Relaxed surfaces of PdBi (P63/mmc)

Miller indices refer to the conventional cell with roughly a = 4.3 Å, c = 5.7 Å. A slab's termination, or an adsorbate's site, needn't be the most stable one. Unless it was free, the lattice is the bulk crystal's, which may come from another functional.

A (10-10) slab (8 Bi and 8 Pd atoms), relaxed in r2SCAN:
16
Lattice="4.2645 0 0 0 5.7473 0 0 0 28.0017" pbc="T T F"
Bi 0 4.31 7.419
Pd 2.132 2.89 8.564
Pd 2.132 5.731 8.564
Bi 0 1.437 9.631
Bi 2.132 4.31 10.979
Pd 0 0.011 12.165
Pd 0 2.863 12.165
Bi 2.132 1.437 13.397
Bi 0 4.31 14.605
Pd 2.132 2.884 15.836
Pd 2.132 5.737 15.836
Bi 0 1.437 17.023
Bi 2.132 4.31 18.37
Pd 0 0.017 19.438
Pd 0 2.857 19.438
Bi 2.132 1.437 20.583

A (11-20) slab (14 Bi and 14 Pd atoms), relaxed in r2SCAN:
28
Lattice="5.7473 0 0 0 7.3864 0 0 0 27.2536" pbc="T T F"
Bi 4.31 2.373 7.216
Bi 1.437 5.013 7.216
Pd 0 0 7.519
Pd 2.874 0 7.519
Pd 0 3.693 9.249
Pd 2.874 3.693 9.249
Bi 1.437 1.283 9.431
Bi 4.31 6.103 9.431
Pd 0 0 11.545
Pd 2.874 0 11.545
Bi 4.31 2.494 11.469
Bi 1.437 4.893 11.469
Bi 1.437 1.263 13.627
Pd 0 3.693 13.627
Pd 2.874 3.693 13.627
Bi 4.31 6.124 13.627
Pd 0 0 15.708
Pd 2.874 0 15.708
Bi 4.31 2.494 15.785
Bi 1.437 4.893 15.785
Bi 1.437 1.283 17.822
Bi 4.31 6.103 17.822
Pd 0 3.693 18.004
Pd 2.874 3.693 18.004
Pd 0 0 19.734
Pd 2.874 0 19.734
Bi 4.31 2.373 20.037
Bi 1.437 5.013 20.037

A (10-11) slab (20 Bi and 20 Pd atoms), relaxed in r2SCAN:
40
Lattice="7.1567 0 0 -2.5412 8.1417 0 0 0 29.995" pbc="T T F"
Pd 4.309 8.014 7.897
Bi 3.317 3.258 8.547
Bi 1.833 7.308 8.484
Pd 2.117 0.732 9.006
Bi -0.228 2.287 8.99
Pd 0.961 4.711 8.992
Bi -1.4 6.116 9.039
Pd 4.564 1.419 10.272
Pd 3.317 5.519 10.265
Bi 2.207 0.699 11.726
Bi 0.969 4.77 11.75
Pd -0.206 2.178 11.799
Pd -1.469 6.246 11.829
Bi 4.492 3.643 12.083
Bi 3.225 7.711 12.067
Pd 2.091 2.88 13.528
Pd 0.811 6.967 13.527
Bi -0.378 2.117 14.658
Bi -1.643 6.184 14.674
Pd 4.373 3.602 15.022
Pd 3.12 7.672 14.973
Bi 3.257 1.015 15.337
Bi 1.98 5.09 15.321
Pd 0.788 0.252 16.467
Pd -0.474 4.307 16.468
Bi 4.269 3.563 17.928
Bi 3.002 7.631 17.912
Pd 3.084 0.954 18.196
Pd 1.806 5.028 18.166
Bi -0.632 6.504 18.245
Bi 0.671 2.433 18.269
Pd 5.471 1.713 19.723
Pd 4.176 5.755 19.73
Bi 3.106 0.845 21.005
Pd 0.761 2.4 20.989
Bi 1.737 5.157 20.956
Pd -0.624 6.563 21.003
Bi 4.176 8.016 21.448
Bi 5.661 3.966 21.511
Pd 3.185 3.26 22.098

A (10-12) slab (14 Bi and 14 Pd atoms), relaxed in r2SCAN:
28
Lattice="4.2645 0 0 0 9.359 0 0 0 28.8239" pbc="T T F"
Bi 2.132 9.044 7.231
Pd 0 1.439 7.738
Bi 2.132 3.412 7.803
Pd 2.132 6.238 7.914
Bi 0 6.379 9.561
Pd 0 3.552 9.7
Pd 2.132 8.321 9.911
Bi 0 0.741 10.332
Bi 2.132 3.424 11.624
Pd 0 5.234 12.131
Pd 2.132 0.591 12.244
Bi 2.132 7.109 12.533
Bi 0 0.54 14.099
Pd 2.132 2.379 14.412
Pd 0 7.059 14.412
Bi 0 4.218 14.725
Bi 2.132 7.009 16.291
Pd 2.132 4.168 16.58
Pd 0 8.883 16.693
Bi 2.132 1.335 17.2
Bi 0 4.018 18.492
Pd 2.132 5.797 18.913
Pd 0 1.206 19.123
Bi 0 7.738 19.262
Pd 2.132 7.879 20.91
Bi 2.132 1.347 21.021
Pd 0 3.319 21.086
Bi 2.132 5.074 21.593

A (21-30) slab (16 Bi and 16 Pd atoms), relaxed in r2SCAN:
32
Lattice="5.7473 0 0 0 11.2829 0 0 0 25.1619" pbc="T T F"
Bi 4.31 10.3 7.432
Pd 0.015 8.026 8.039
Pd 2.859 8.026 8.039
Bi 1.437 5.613 8.154
Bi 4.31 3.214 8.616
Pd 2.91 0.785 9.118
Pd 5.711 0.785 9.118
Bi 1.437 9.746 9.611
Bi 4.31 7.183 10.16
Pd 0.005 4.808 10.456
Pd 2.869 4.808 10.456
Bi 1.437 2.404 10.848
Bi 4.31 11.245 11.435
Pd 0.006 8.85 11.966
Pd 2.868 8.85 11.966
Bi 1.437 6.424 12.367
Bi 4.31 4.053 12.795
Pd 2.88 1.627 13.196
Pd 5.741 1.627 13.196
Bi 1.437 10.515 13.727
Bi 4.31 8.073 14.314
Pd 2.879 5.669 14.706
Pd 5.742 5.669 14.706
Bi 1.437 3.294 15.002
Bi 4.31 0.731 15.551
Pd 0.036 9.691 16.044
Pd 2.837 9.691 16.044
Bi 1.437 7.263 16.546
Bi 4.31 4.864 17.007
Pd 2.889 2.451 17.123
Pd 5.732 2.451 17.123
Bi 1.437 0.177 17.73

A (20-21) slab (28 Bi and 28 Pd atoms), relaxed in r2SCAN:
56
Lattice="8.5291 0 0 2.1323 12.0734 0 0 0 26.7666" pbc="T T F"
Bi 2.136 4.393 7.512
Bi 6.435 4.442 7.51
Pd 8.532 2.747 8.234
Pd 4.316 2.847 8.341
Bi 6.264 0.925 8.477
Bi 2.32 0.975 8.57
Pd 4.255 5.518 9.021
Pd 8.558 5.472 9.024
Bi 2.14 9.796 9.149
Bi 6.404 9.851 9.216
Pd 8.539 0.463 9.862
Pd 4.269 8.175 9.971
Pd 8.535 8.165 9.961
Bi 2.136 6.451 10.529
Bi 6.405 6.456 10.481
Pd 4.298 10.901 10.746
Pd 8.515 10.89 10.742
Bi 8.534 3.323 10.879
Bi 4.238 3.351 10.958
Pd 6.344 1.577 11.356
Pd 2.148 1.566 11.514
Bi 6.403 11.91 12.355
Pd 2.108 4.357 12.481
Pd 6.405 4.384 12.45
Bi 2.126 11.92 12.545
Bi 4.267 8.845 12.672
Bi 8.536 8.836 12.667
Pd 2.136 7.074 13.406
Pd 6.393 7.082 13.361
Bi 4.262 5.311 14.095
Bi 8.522 5.32 14.1
Bi 6.403 2.236 14.222
Pd 2.125 9.772 14.316
Pd 6.421 9.799 14.285
Bi 2.126 2.246 14.412
Pd 4.249 0.516 15.253
Pd 8.582 0.506 15.41
Bi 4.291 10.805 15.808
Bi 8.524 10.833 15.887
Pd 4.232 3.255 16.02
Pd 8.543 3.266 16.024
Bi 6.393 7.705 16.238
Bi 2.124 7.7 16.286
Pd 4.26 5.981 16.795
Pd 8.524 5.991 16.805
Pd 6.387 1.619 16.904
Bi 2.125 4.305 17.551
Bi 6.389 4.36 17.617
Pd 4.274 8.638 17.746
Pd 8.501 8.684 17.742
Bi 4.077 1.107 18.196
Bi 8.662 1.157 18.29
Pd 4.213 11.309 18.426
Pd 8.527 11.409 18.532
Bi 2.094 9.714 19.256
Bi 6.393 9.763 19.255
